Relaxed structures: Sr2AlTaO6

In Sr2AlTaO6, a fraction x of the Sr atoms was replaced by Ba. Every composition used one cell of 10 atoms with 2 of these sites, and the atoms and the lattice relaxed.

BaSrAlTaO6 (F-43m), relaxed in LDA (ABINIT):
{"group": "F-43m", "cell": {"a": 7.773}, "sites": [["Al", "4a", 0, 0, 0], ["Ba", "4d", 0.25, 0.25, 0.75], ["O", "24f", 0, 0, 0.2464], ["Sr", "4c", 0.25, 0.25, 0.25], ["Ta", "4b", 0, 0, 0.5]]}

BaSrAlTaO6 (F-43m), relaxed in vdW-DF-C09 (SIESTA):
{"group": "F-43m", "cell": {"a": 7.889}, "sites": [["Al", "4a", 0, 0, 0], ["Ba", "4d", 0.25, 0.25, 0.75], ["O", "24f", 0, 0, 0.2471], ["Sr", "4c", 0.25, 0.25, 0.25], ["Ta", "4b", 0, 0, 0.5]]}

Ba2AlTaO6 (Fm-3m), relaxed in LDA (ABINIT):
{"group": "Fm-3m", "cell": {"a": 7.862}, "sites": [["Al", "4a", 0, 0, 0], ["Ba", "8c", 0.25, 0.25, 0.25], ["O", "24e", 0, 0, 0.2475], ["Ta", "4b", 0, 0, 0.5]]}
